Relaxed structures: R-3m Sr2NBr(10-14) on Fm-3m PbS(110)

3 cells of Sr2NBr(10-14) on 4 of PbS(110), with [20-2-1] along [1-10]; the film is strained by +1.0% and −2.0% in the plane and +0.5% along its normal. The learned potential PET-MAD placed the film on the substrate, for up to three pairs of terminations. DFT then relaxed up to 6 Å on each side of the interface, with the rest of the substrate held and the rest of the film rigid, and the same atoms of each slab alone.

The interface (21 Br, 21 N, 44 Pb, 44 S and 42 Sr atoms), relaxed in r2SCAN+rVV10:
172
Lattice="8.4066 0 0 0 11.8888 0 0 0 56" pbc="T T F"
Pb 0.002 0.223 7.294
Pb 4.205 0.223 7.294
Pb 0.002 6.167 7.294
Pb 4.205 6.167 7.294
S 4.201 2.885 7.369
S 8.404 2.885 7.369
S 4.201 8.829 7.369
S 8.404 8.829 7.369
S 2.102 0.034 9.143
S 6.305 0.034 9.143
S 2.102 5.978 9.143
S 6.305 5.978 9.143
Pb 2.099 3.016 9.211
Pb 6.303 3.016 9.211
Pb 2.099 8.96 9.211
Pb 6.303 8.96 9.211
Pb 4.202 0.081 11.514
Pb 8.405 0.081 11.514
S 0.002 2.871 11.542
S 4.206 2.871 11.542
Pb 4.202 6.025 11.514
Pb 8.405 6.025 11.514
S 0.002 8.815 11.542
S 4.206 8.815 11.542
S 2.102 0 13.537
S 6.305 0 13.537
Pb 2.102 2.972 13.537
Pb 6.305 2.972 13.537
S 2.102 5.944 13.537
S 6.305 5.944 13.537
Pb 2.102 8.917 13.537
Pb 6.305 8.917 13.537
Pb 0 0 15.639
Pb 4.203 0 15.639
S 0 2.972 15.639
S 4.203 2.972 15.639
Pb 0 5.944 15.639
Pb 4.203 5.944 15.639
S 0 8.917 15.639
S 4.203 8.917 15.639
S 2.102 0 17.74
S 6.305 0 17.74
Pb 2.102 2.972 17.74
Pb 6.305 2.972 17.74
S 2.102 5.944 17.74
S 6.305 5.944 17.74
Pb 2.102 8.917 17.74
Pb 6.305 8.917 17.74
Pb 0 0 19.842
Pb 4.203 0 19.842
S 0 2.972 19.842
S 4.203 2.972 19.842
Pb 0 5.944 19.842
Pb 4.203 5.944 19.842
S 0 8.917 19.842
S 4.203 8.917 19.842
S 2.102 0 21.944
S 6.305 0 21.944
Pb 2.102 2.972 21.944
Pb 6.305 2.972 21.944
S 2.102 5.944 21.944
S 6.305 5.944 21.944
Pb 2.102 8.917 21.944
Pb 6.305 8.917 21.944
S 4.208 8.877 23.947
Pb 0.037 0.116 24.024
Pb 4.227 0.09 23.965
S 4.138 2.946 24.048
S 8.376 2.972 23.997
Pb 0.039 5.838 24.027
Pb 4.229 5.887 23.962
S 0.017 8.913 24
Pb 2.213 8.925 26.042
Pb 6.386 8.922 26.012
S 2.115 0.004 26.115
S 2.116 5.957 26.115
S 6.415 5.979 26.304
S 6.413 11.863 26.298
Pb 2.234 2.98 26.553
Pb 6.137 2.978 26.556
Pb 0.206 6.075 27.901
Pb 0.2 11.795 27.899
S 0.03 8.91 27.989
S 4.215 8.924 28.186
S 8.214 2.951 28.368
S 4.127 2.98 28.533
Pb 4.759 6.37 28.747
Pb 4.764 11.474 28.749
Sr 7.207 8.919 30.581
Sr 7.328 1.225 30.84
Sr 7.326 4.716 30.826
N 5.618 6.814 30.89
N 5.617 11.024 30.893
Br 1.456 6.867 31.102
Br 1.456 10.972 31.101
Sr 3.799 8.92 31.228
Sr 3.938 1.226 31.433
Br 1.446 2.976 31.383
Sr 3.939 4.726 31.431
N 5.802 2.974 31.582
Sr 5.565 6.917 33.649
Sr 5.564 10.923 33.65
Br 8.039 8.92 33.849
Sr 5.638 2.977 33.942
N 3.926 8.921 33.864
Br 8.081 0.945 34.028
N 3.876 0.958 34.033
N 3.877 4.996 34.033
Br 8.082 5.006 34.025
Sr 2.175 6.934 34.243
Sr 2.175 10.906 34.243
Sr 2.169 2.976 34.341
Sr 3.846 1 36.631
Sr 3.846 4.963 36.631
Sr 3.846 8.926 36.631
N 2.144 2.971 36.901
Br 6.343 2.973 36.899
N 2.144 6.934 36.901
Br 6.343 6.936 36.899
N 2.144 10.897 36.901
Br 6.343 10.899 36.899
Sr 0.439 0.977 37.164
Sr 0.439 4.94 37.164
Sr 0.439 8.903 37.164
Sr 2.087 2.982 39.529
Sr 2.087 6.944 39.529
Sr 2.087 10.907 39.529
N 0.386 0.99 39.8
Br 4.584 0.992 39.798
N 0.386 4.953 39.8
Br 4.584 4.955 39.798
N 0.386 8.916 39.8
Br 4.584 8.918 39.798
Sr 7.087 2.959 40.062
Sr 7.087 6.922 40.062
Sr 7.087 10.885 40.062
Sr 0.328 1 42.428
Sr 0.328 4.963 42.428
Sr 0.328 8.926 42.428
Br 2.825 2.973 42.696
N 7.033 2.971 42.699
Br 2.825 6.936 42.696
N 7.033 6.934 42.699
Br 2.825 10.899 42.696
N 7.033 10.897 42.699
Sr 5.328 0.977 42.961
Sr 5.328 4.94 42.961
Sr 5.328 8.903 42.961
Sr 6.965 2.967 45.351
Sr 6.965 6.93 45.351
Sr 6.965 10.893 45.351
Br 1.035 0.984 45.587
N 5.281 0.985 45.582
Br 1.035 4.947 45.587
N 5.281 4.948 45.582
Br 1.035 8.91 45.587
N 5.281 8.911 45.582
Sr 3.547 2.962 45.782
Sr 3.547 6.925 45.782
Sr 3.547 10.888 45.782
Sr 5.133 0.986 48.2
Sr 5.133 4.949 48.2
Sr 5.133 8.912 48.2
N 3.371 2.962 48.255
N 3.371 6.925 48.255
N 3.371 10.888 48.255
Sr 1.85 0.982 48.673
Br 7.638 2.967 48.694
Sr 1.85 4.945 48.673
Br 7.638 6.93 48.694
Sr 1.85 8.908 48.673
Br 7.638 10.893 48.694

The strained slab of R-3m Sr2NBr(10-14) alone (21 Br, 21 N and 42 Sr atoms), relaxed in r2SCAN+rVV10:
84
Lattice="8.4066 0 0 0 11.8888 0 0 0 32" pbc="T T F"
Br 1.503 2.979 7.085
Br 1.503 6.942 7.085
Br 1.503 10.905 7.085
Sr 7.306 0.999 7.151
Sr 7.306 4.962 7.151
Sr 7.306 8.925 7.151
Sr 4.015 0.997 7.613
N 5.772 2.98 7.569
Sr 4.015 4.96 7.613
N 5.772 6.943 7.569
Sr 4.015 8.923 7.613
N 5.772 10.906 7.569
Sr 5.606 2.98 10.025
Sr 5.606 6.943 10.025
Sr 5.606 10.906 10.025
N 3.865 0.998 10.214
Br 8.121 0.998 10.19
N 3.865 4.961 10.214
Br 8.121 4.96 10.19
N 3.865 8.924 10.214
Br 8.121 8.923 10.19
Sr 2.188 2.979 10.452
Sr 2.188 6.942 10.452
Sr 2.188 10.905 10.452
Sr 3.83 1.003 12.835
Sr 3.83 4.966 12.835
Sr 3.83 8.929 12.835
N 2.129 2.975 13.105
Br 6.327 2.977 13.103
N 2.129 6.938 13.105
Br 6.327 6.94 13.103
N 2.129 10.901 13.105
Br 6.327 10.903 13.103
Sr 0.423 0.981 13.368
Sr 0.423 4.944 13.368
Sr 0.423 8.906 13.368
Sr 2.071 2.985 15.733
Sr 2.071 6.948 15.733
Sr 2.071 10.911 15.733
N 0.37 0.993 16.004
Br 4.569 0.995 16.002
N 0.37 4.956 16.004
Br 4.569 4.958 16.002
N 0.37 8.919 16.004
Br 4.569 8.921 16.002
Sr 7.071 2.962 16.267
Sr 7.071 6.925 16.267
Sr 7.071 10.888 16.267
Sr 0.312 1.003 18.632
Sr 0.312 4.966 18.632
Sr 0.312 8.929 18.632
Br 2.81 2.977 18.901
N 7.018 2.975 18.903
Br 2.81 6.94 18.901
N 7.018 6.938 18.903
Br 2.81 10.903 18.901
N 7.018 10.901 18.903
Sr 5.312 0.981 19.165
Sr 5.312 4.944 19.165
Sr 5.312 8.906 19.165
Sr 6.95 2.97 21.555
Sr 6.95 6.933 21.555
Sr 6.95 10.896 21.555
Br 1.019 0.988 21.792
N 5.266 0.988 21.786
Br 1.019 4.951 21.792
N 5.266 4.951 21.786
Br 1.019 8.914 21.792
N 5.266 8.914 21.786
Sr 3.532 2.966 21.986
Sr 3.532 6.929 21.986
Sr 3.532 10.892 21.986
Sr 5.117 0.989 24.404
Sr 5.117 4.952 24.404
Sr 5.117 8.915 24.404
N 3.356 2.966 24.459
N 3.356 6.929 24.459
N 3.356 10.891 24.459
Sr 1.834 0.985 24.878
Br 7.622 2.97 24.898
Sr 1.834 4.948 24.878
Br 7.622 6.933 24.898
Sr 1.834 8.911 24.878
Br 7.622 10.896 24.898
